Relaxed structures: amorphous Ga9Te53S38

A learned potential made each cell by melting and quenching, and DFT then relaxed it at 0 K.

A cell of the glass, with its volume free (Ga8S37Te52), relaxed in r2SCAN+rVV10:
97
Lattice="14.4322 0 0 0 14.4322 0 0 0 14.4322" pbc="T T T"
S 9.666 11.817 0.048
Te 12.255 2.821 0.28
S 14.088 4.484 0.432
S 9.888 0.997 0.526
Te 6.74 2.423 0.545
Te 2.597 2.521 0.505
S 12.199 9.042 0.699
Te 6.709 5.116 1.067
Te 10.303 5.306 1.253
Te 2.082 9.211 1.346
Te 3.944 5.498 1.53
S 9.143 7.569 1.455
Te 6.335 9.548 1.604
Te 13.412 0.648 1.652
S 3.71 0.975 1.746
Te 4.132 11.039 2.206
Te 13.465 5.734 2.419
Te 10.239 0.318 2.833
Te 13.561 10.254 3.35
S 8.728 7.611 3.422
Te 1.549 6.196 3.742
Te 7.732 0.984 3.837
Te 1.405 13.066 3.77
S 11.226 10.528 3.859
Te 6.131 13.066 4.03
Te 13.227 3.35 4.391
Te 4.945 3.489 4.355
Te 10.393 3.405 4.585
Te 5.079 7.551 4.637
Te 7.925 11.136 4.622
Te 2.086 3.545 4.653
Te 10.662 8.29 4.782
Te 3.16 0.571 4.895
Te 2.928 8.99 5.627
Te 0.337 11.352 5.686
S 9.967 5.511 5.796
Te 14.165 7.508 6.041
S 13.853 1.24 6.068
Te 11.367 0.391 6.303
Te 4.263 11.286 6.577
Te 6.123 3.959 6.726
S 8.937 13.892 6.698
Te 6.426 6.799 6.904
Te 6.746 10.346 7.204
Te 6.095 0.086 7.386
S 11.175 5.408 7.444
S 12.821 9.098 7.409
Te 3.161 0.448 7.676
Te 0.002 5.273 7.665
Te 12.239 12.776 7.959
S 2.32 5.456 8.076
Te 0.253 1.802 8.334
Te 9.569 12.434 8.497
S 9.426 8.656 8.667
Te 11.734 2.606 9.072
Ga 9.994 6.525 9.09
S 9.249 2.271 9.211
S 3.585 8.627 9.158
S 0.889 11.425 9.407
Ga 12.872 8.577 9.62
S 8.146 5.363 9.742
Te 6.732 0.352 10.031
S 4.629 4.824 10.142
Te 5.464 9.938 10.073
S 11.606 10.417 10.296
S 11.918 6.531 10.391
Ga 1.901 9.645 10.374
Te 2.623 6.177 10.45
Te 4.188 13.501 10.478
S 0.401 7.977 10.634
Te 12.437 0.465 10.663
S 8.793 3.63 10.652
S 6.601 7.948 10.728
Ga 8.664 9.094 10.747
S 7.979 11.261 10.945
Te 2.11 2.427 11.029
Te 1.166 13.042 11.171
S 0.964 4.533 11.377
S 10.298 14.352 11.625
S 12.487 11.146 12.004
Te 5.621 5.296 12.349
S 3.015 10.165 12.309
Ga 11.411 7.007 12.589
S 9.696 8.557 12.75
Te 5.015 2.555 12.816
S 1.299 1.346 12.982
Ga 7.716 11.638 13.195
S 10.334 5.111 13.305
Te 4.551 13.572 13.27
S 6.922 13.79 13.436
Ga 11.084 10.25 13.55
Te 1.274 11.33 13.498
S 13.187 7.871 13.724
S 6.403 9.874 13.675
Ga 10.833 13.712 13.747
Te 3.389 7.484 14.024
S 13.06 13.5 14.271

A cell of the glass, with its volume free (Ga10S38Te53), relaxed in r2SCAN+rVV10:
101
Lattice="14.4764 0 0 0 14.4764 0 0 0 14.4764" pbc="T T T"
S 9.768 2.045 0.003
Te 0.75 10.129 0.162
Te 3.804 12.765 0.159
Te 3.609 4.379 0.592
Te 5.825 8.444 0.724
Te 0.508 13.394 0.686
Te 8.412 9.55 0.856
Te 13.334 1.284 0.974
Te 2.216 6.712 1.151
Te 6.023 1.756 1.329
Te 11.151 3.586 1.276
Te 10.531 12.049 1.721
Te 12.3 6.993 2.002
Te 4.238 10.468 1.963
S 8.638 13.495 1.988
S 0.573 9.137 2.37
Te 6.267 5.91 2.55
Te 3.744 0.495 2.635
S 0.452 13.007 3.014
S 0.468 4.063 3.14
Te 12.414 14.361 3.305
Te 6.091 12.649 3.632
S 10.59 1.499 3.795
Te 11.369 8.824 3.761
Te 6.474 3.304 3.946
Te 12.869 4.948 3.893
Te 2.523 6.365 3.917
Ga 9.111 14.282 4.132
Te 8.104 7.216 4.225
Te 13.797 10.26 4.226
Te 3.665 2.771 4.431
S 9.697 5.435 4.507
Te 4.484 8.287 4.527
S 7.072 10.685 4.629
Te 3.459 12.594 4.78
Te 0.613 1.902 4.858
S 7.015 0.003 4.983
S 10.219 12.614 5.221
Te 0.387 7.462 5.883
Te 3.217 10.142 6.151
Ga 8.592 11.418 6.208
S 6.671 4.352 6.366
Ga 8.94 4.773 6.538
Te 12.684 13.871 6.701
Te 13.873 3.581 6.792
S 9.614 9.503 6.834
Te 0.897 14.265 6.904
S 1.055 5.311 7.004
Te 12.558 11.001 7.135
S 8.822 1.512 7.3
Te 3.418 3.08 7.617
S 10.11 3.119 7.556
S 5.011 1.28 7.739
S 12.136 6.205 7.703
S 13.238 7.94 7.827
S 7.068 12.281 7.752
Ga 6.89 2.55 7.856
S 8.726 6.564 8.032
S 0.318 10.812 8.044
Te 5.953 9.62 8.21
S 5.079 7.214 8.683
Ga 9.48 9.892 9.051
S 10.053 12.12 9.263
Ga 6.93 6.164 9.412
Ga 10.592 6.461 9.377
S 8.158 12.853 9.433
S 6.799 3.863 9.812
S 7.469 9.549 10.041
Te 3.767 10.978 9.974
Te 2.471 6.482 10.052
Te 14.363 1.772 10.226
Te 14.418 9.829 10.24
S 12.558 0.195 10.252
Te 3.184 3.47 10.449
S 10.789 8.501 10.416
S 5.903 0.165 10.494
Te 3.465 0.494 10.818
S 9.154 1.683 10.902
S 10.812 4.706 10.851
Ga 8.586 3.962 11.371
Te 0.486 5.175 11.49
S 7.714 6.435 11.546
Te 1.353 11.779 11.592
S 13.509 7.064 11.99
Te 4.633 9.342 11.985
Te 11.158 1.401 12.093
S 2.803 7.821 12.143
Ga 9.269 8.056 12.174
Te 12.544 12.048 12.274
Te 6.737 0.064 12.744
Ga 11.741 5.809 12.72
Te 0.917 1.424 12.821
S 8.549 10.063 12.991
Te 5.412 5.449 13.239
Te 4.025 1.326 13.465
Te 10.474 13.329 13.606
S 6.111 12.423 13.7
Te 7.724 3.78 13.939
S 10.257 6.98 13.879
Te 12.516 9.856 13.986
S 12.783 4.313 14.125

A cell of the glass, with its volume free (Ga8S37Te51), relaxed in r2SCAN+rVV10:
96
Lattice="14.3148 0 0 0 14.3148 0 0 0 14.3148" pbc="T T T"
Te 6.616 12.005 0.087
Te 10.393 5.781 0.251
Ga 13.582 13.635 0.363
Te 5.452 5.888 0.762
S 11.526 12.757 0.979
Te 4.195 13.126 1.105
Te 7.302 7.997 1.286
Ga 12.193 10.621 1.406
Te 11.636 1.972 1.68
Te 3.194 2.728 1.677
S 0.231 10.64 1.78
Te 12.859 4.701 1.952
S 13.156 7.42 2.136
S 2.618 7.482 2.079
S 0.704 13.789 2.213
Te 7.625 10.675 2.421
Te 5.29 1.137 2.539
Ga 0.759 8.542 2.674
Te 0.907 1.757 3.054
S 8.317 0.021 3.33
S 9.6 3.326 3.344
S 9.552 6.606 3.618
S 11.545 10.212 3.563
Te 9.993 12.408 3.57
Te 3.663 9.982 3.784
Te 12.686 0.165 4.107
Te 7.276 5.262 4.058
S 6.064 7.399 4.249
S 12.899 4.681 4.341
Ga 9.216 1.572 4.704
Ga 10.657 4.885 4.679
Te 9.204 9.091 4.694
S 1.462 9.332 4.771
Te 2.394 4.599 5.076
Te 2.647 13.892 5.141
Te 4.966 3.621 5.387
S 8.959 11.534 5.6
S 11.134 0.912 5.837
S 6.951 8.423 5.757
Te 6.467 -0.001 5.943
Te 4.221 11.706 5.852
Te 0.285 12.934 6.231
S 7.677 2.094 6.326
Te 12.788 8.995 6.355
Te 2.282 7.284 6.672
Te 1.479 2.465 7.241
Te 10.109 4.538 7.203
Te 5.826 5.412 7.547
Te 11.49 11.268 7.517
Te 12.238 2.809 7.964
Te 9.151 7.347 8.111
Te 4.91 0.19 8.251
S 4.525 9.49 8.288
S 3.594 2.266 8.377
S 2.532 9.244 8.406
Te 0.111 0.184 8.541
Te 9.402 13.82 8.478
Te 13.784 7.88 8.708
S 7.638 9.316 8.806
Te 3.418 5.74 8.874
Te 5.566 7.649 9.642
Te 13.19 11.574 9.709
Te 7.154 2.225 9.919
Te 7.383 12.709 9.985
S 12.656 4.016 10.107
S 0.223 4.743 10.158
S 10.851 0.259 10.294
S 12.784 9.261 10.418
Te 2.552 12.056 10.388
Te 8.98 10.484 10.525
Te 10.359 7.419 10.565
Te 9.352 3.726 10.682
S 1.23 3.202 11.221
S 3.808 13.947 11.284
S 5.562 3.274 11.387
Te 4.037 10.219 11.794
Te 8.32 6.414 12.243
Te 10.858 13.053 12.18
S 2.477 4.211 12.414
S 0.143 12.415 12.967
S 12.308 5.93 13.141
S 0.753 8.401 13.103
Te 7.486 9.115 13.061
S 4.346 6.897 13.21
Te 9.942 2.623 13.316
Te 8.701 0.096 13.386
Te 3.055 0.55 13.387
Te 5.87 2.359 13.637
S 11.572 9.503 13.885
Ga 1.018 10.59 13.944
S 13.184 1.492 14.137
S 1.423 4.857 14.094
S 3.326 10.647 14.082
Ga 2.281 7.017 14.223
Ga 13.054 7.861 14.151
S 7.911 3.606 14.29

A cell of the glass, with its volume free (Ga10S38Te53), relaxed in r2SCAN+rVV10:
101
Lattice="14.5044 0 0 0 14.5044 0 0 0 14.5044" pbc="T T T"
S 13.235 0.726 -0.001
S 4.433 4.351 0.067
S 1.125 5.823 0.148
Te 13.686 4.434 0.302
Te 4.849 9.505 0.343
Te 8.925 14.398 0.338
S 4.973 13.935 0.528
Te 9.564 8.996 0.554
Te 0.548 9.903 0.774
Te 11.32 6.807 0.943
S 3.671 2.837 1.254
Te 6.49 0.991 1.412
Te 10.317 2.94 1.366
Te 6.772 6.281 1.649
S 11.81 12.053 1.593
Ga 12.627 14.121 1.884
Te 2.122 14.321 1.952
Te 0.542 7.765 2.656
Te 3.168 9.859 2.868
Te 5.198 11.848 2.878
S 11.144 0.857 3.045
Ga 2.616 3.967 2.995
S 3.527 6.086 3.136
Te 8.241 8.084 3.126
S 0.367 3.804 3.251
S 0.054 14.317 3.287
Ga 10.66 11.975 3.539
Te 8.595 3.42 3.605
S 5.444 5.466 3.563
S 12.125 9.009 3.55
S 8.557 12.809 3.632
Te 3.607 13.949 4.27
Ga 0.172 1.873 4.404
S 10.508 9.823 4.454
S 11.258 5.433 4.636
Te 1.169 11.293 4.666
S 3.567 3.033 4.904
Te 6.528 10.636 5.047
Te 14.115 9.001 5.085
S 10.389 3.608 5.169
S 12.129 12.804 5.174
Ga 11.535 0.57 5.285
S 2.304 1.506 5.463
Te 7.869 6.706 5.741
Ga 8.537 13.437 5.828
S 13.273 1.72 6.147
S 6.258 13.744 6.228
Te 4.497 9.298 6.386
S 9.645 0.767 6.5
Te 6.99 3.609 6.54
Te 12.065 6.349 6.711
Te 1.036 5.512 6.799
S 9.055 11.498 7.016
Te 0.8 13.433 6.95
Ga 11.252 11.913 7.118
Te 4.56 4.914 7.182
Te 5.867 1.194 7.533
S 12.992 10.43 7.492
Te 9.601 7.428 7.662
S 2.944 12.738 7.804
Te 1.206 7.779 8.319
S 4.771 10.392 8.506
S 0.354 4.01 8.611
S 11.506 13.511 8.748
S 5.374 6.573 8.758
Te 11.506 2.879 8.932
S 0.643 0.47 9.078
Te 2.09 2.433 9.194
Te 12.964 8.38 9.205
Te 6.946 9.602 9.334
Te 7.711 0.893 9.83
Te 8.975 3.472 9.826
Te 13.188 12.195 9.809
Te 7.904 12.334 9.782
Ga 2.303 13.429 9.884
Te 10.262 9.349 10.452
S 3.895 0.267 10.783
S 5.579 3.393 10.787
Ga 5.094 5.635 10.807
Te 11.425 6.452 11.124
Te 12.77 2.218 11.229
S 1.325 11.82 11.155
S 2.856 5.82 11.316
Te 2.716 8.605 11.838
S 12.482 13.312 11.868
Te 13.531 4.844 11.961
Te 6.647 9.261 12.143
Te 6.499 12.837 12.152
Te 7.014 6.546 12.319
Te 9.116 1.646 12.407
S 1.497 2.653 12.806
Te 10.985 10.338 12.921
Te 3.193 0.946 13.046
Te 6.501 2.952 13.005
Te 3.01 11.212 13.017
Ga 2.547 4.624 13.249
Te 13.58 9.013 13.175
Te 14.473 13.585 13.21
S 3.612 7.679 13.906
S 8.059 12.297 13.967
Te 9.479 5.141 14.276

A cell of the glass, with its volume free (Ga8S38Te53), relaxed in r2SCAN+rVV10:
99
Lattice="14.4084 0 0 0 14.4084 0 0 0 14.4084" pbc="T T T"
S 9.375 12.952 0.117
S 11.925 4.729 0.166
Te 4.517 13.706 0.383
Te 14.383 13.227 0.489
Te 11.911 10.213 0.662
Te 14.125 3.923 0.831
S 10.375 8.36 0.98
S 6.063 2.585 1.107
S 2.593 3.605 1.078
S 6.563 8.449 1.093
Ga 7.692 0.959 1.331
Ga 8.419 9.658 1.288
S 5.186 11.58 1.284
S 8.629 5.386 1.422
S 12.478 0.053 1.516
Te 3.095 6.445 1.467
S 9.78 1.934 1.599
Te 2.64 0.032 2.336
Te 13.792 9.239 2.436
Ga 7.117 6.8 2.502
S 3.24 8.71 2.595
Te 1.287 12.033 2.679
S 11.616 13.23 2.933
Ga 9.212 3.746 2.975
Ga 6.565 12.189 2.999
S 5.225 5.731 3.214
Ga 5.831 3.512 3.267
Te 12.051 6.148 3.305
S 8.438 10.83 3.3
S 7.378 14.273 3.268
Te 0.041 2.179 3.949
S 11.243 4.011 3.956
S 8.591 7.357 4.154
S 3.992 2.663 4.328
S 7.668 3.22 4.489
Te 0.505 4.864 4.507
Te 10.859 0.301 4.7
Te 4.717 0.421 4.803
Te 11.992 10.099 4.769
Te 3.534 8.387 4.929
Te 7.297 9.171 5.041
S 5.653 11.892 5.176
Te 3.26 11.433 5.363
Te 11.9 7.31 5.917
Te 0.871 7.982 5.945
S 2.678 13.993 5.893
Te 13.222 0.872 6.091
S 2.385 5.038 6.231
Te 0.021 10.638 6.162
Te 6.8 6.548 6.754
S 10.76 10.852 6.999
Te 8.092 14.393 7.004
Te 12.342 4.632 7.222
Te 1.806 1.957 7.299
Te 9.623 3.985 7.381
S 1.512 4.401 7.942
Te 5.422 3.367 8.026
Te 5.551 0.279 8.118
S 5.014 5.927 8.216
Te 8.551 7.802 8.617
Te 0.289 13.144 8.601
Te 9.629 1.516 8.695
Te 12.108 9.887 8.681
S 3.396 8.509 8.866
S 3.226 10.586 9.202
Te 5.578 11.037 9.308
Te 1.251 7.538 9.458
S 8.66 11.374 9.535
Te 12.415 6.222 9.589
Te 2.078 0.686 9.737
S 11.591 13.443 10.096
Te 3.971 3.215 10.38
Te 8.655 5.707 10.436
S 5.795 14.194 10.583
Te 10.206 9.769 10.827
Te 9.287 13.344 10.752
Te 0.454 11.532 10.888
S 11.596 2.814 10.964
Te 13.726 4.274 11.127
Te 6.089 1.925 11.614
Te 1.81 6.109 11.824
S 12.056 8.059 11.952
Te 5.921 10.665 12.105
Te 6.704 6.93 12.208
Te 12.607 12.643 12.197
Te 4.05 8.779 12.5
S 11.735 1.625 12.636
Te 2.588 12.776 12.652
S 8.748 3.505 12.791
Te 9.973 7.22 12.812
Te 0.286 2.06 13.191
S 5.571 5.141 13.302
Te 1.804 10.112 13.699
S 7.805 14.145 13.828
S 2.699 2.369 13.889
S 8.917 11.066 13.914
Ga 10.527 2.981 14.063
Te 0.776 7.34 14.247
Ga 7.31 4.179 14.373

A cell of the glass, with its volume free (Ga10S38Te53), relaxed in r2SCAN+rVV10:
101
Lattice="14.6088 0 0 0 14.6088 0 0 0 14.6088" pbc="T T T"
Te 13.443 0.4 0.078
S 1.001 11.095 0.074
Te 3.888 6.469 0.156
S 1.22 0.558 0.325
Te 11.353 8.752 0.272
S 5.607 0.888 0.499
S 6.563 12.323 0.58
Te 9.003 12.068 0.883
Te 12.228 11.503 1.076
Te 7.501 2.04 1.279
S 0.376 4.037 1.457
Te 7.854 7.158 1.487
Te 10.444 4.286 1.726
S 12.882 13.822 2.011
Ga 1.18 2.064 2.084
S 11.416 2.136 2.121
Te 0.819 8.931 2.082
S 3.425 2.365 2.527
S 3.505 6.194 2.5
S 3.196 13.208 2.474
Ga 4.627 0.35 2.565
Te 9.752 8.892 2.618
Ga 1.336 5.418 2.934
Te 6.243 4.359 2.998
S 14.384 7.077 3.192
Te 5.26 9.866 3.216
Te 9.544 13.764 3.17
Te 12.159 10.862 3.822
S 0.003 1.158 3.872
Te 8.898 4.71 4.01
Te 0.373 10.889 3.982
Ga 12.551 2.25 4.141
S 6.157 0.574 4.206
Te 7.19 13.011 4.306
Te 3.778 11.939 4.422
Ga 3.288 2.994 4.733
S 12.476 4.496 4.671
S 1.612 4.47 5.013
S 5.422 3.847 5.141
Te 4.88 8.253 5.401
S 11.366 0.944 5.548
S 2.169 8.394 5.621
Ga 1.035 0.844 5.943
Te 7.825 8.087 5.941
S 3.227 1.2 6.048
S 13.388 8.492 6.326
S 0.909 13.256 6.6
S 10.268 11.993 6.762
Te 13.238 4.699 6.929
Te 12.706 12.596 6.898
Te 8.103 1.675 6.987
Te 7.336 5.543 7.12
S 2.145 9.715 7.142
Te 2.786 6.018 7.216
Te 11.658 7.091 7.306
S 14.553 2.163 7.412
Ga 12.414 1.397 7.489
S 5.956 1.148 7.893
S 7.304 9.388 7.874
S 4.221 12.608 7.883
Te 14.402 9.85 8.126
S 11.571 3.467 8.186
Te 2.756 3.505 8.624
Ga 2.107 13.236 8.563
S 9.829 11.715 8.728
S 12.406 14.083 8.762
Te 9.459 9.334 9.063
Te 3.806 7.857 9.214
Te 9.005 5.692 9.272
Te 5.456 3.058 9.354
S 5.036 11.499 9.402
Te 9.265 1.725 9.514
S 1.998 0.5 9.901
S 1.35 11.617 9.993
Te 12.475 8.591 10.287
Te 8.091 13.905 10.313
Te 1.61 5.087 10.811
Te 4.155 0.512 11.031
Ga 3.374 11.296 10.97
Te 4.812 6.037 11.083
Te 13.816 1.621 11.227
Te 11.835 5.315 11.353
Te 7.468 6.836 11.487
S 7.108 11.147 11.623
Te 10.724 13.203 11.948
S 6.948 0.242 12.231
Te 11.444 2.7 12.26
S 3.33 9.422 12.307
Te 1.174 2.993 12.558
Te 13.639 9.636 12.593
S 3.89 13.005 12.563
Te 9.005 10.144 12.923
Te 13.52 12.657 12.867
Ga 6.216 12.773 12.974
Te 0.605 7.167 13.213
Te 12.977 5.811 13.842
Te 4.625 3.959 13.864
Te 7.399 4.053 13.863
Te 6.814 8.7 14.036
S 9.835 13.966 14.032
Te 3.238 10.574 14.438
